Relaxed crystal structures

Zr3Co (P-3m1), relaxed in r2SCAN:
{"group": "P-3m1", "cell": {"a": 3.293, "c": 17.702}, "sites": [["Co", "2d", "1/3", "2/3", 0.0373], ["Zr", "2d", "1/3", "2/3", 0.8631], ["Zr", "2d", "1/3", "2/3", 0.2849], ["Zr", "2d", "1/3", "2/3", 0.5727]]}
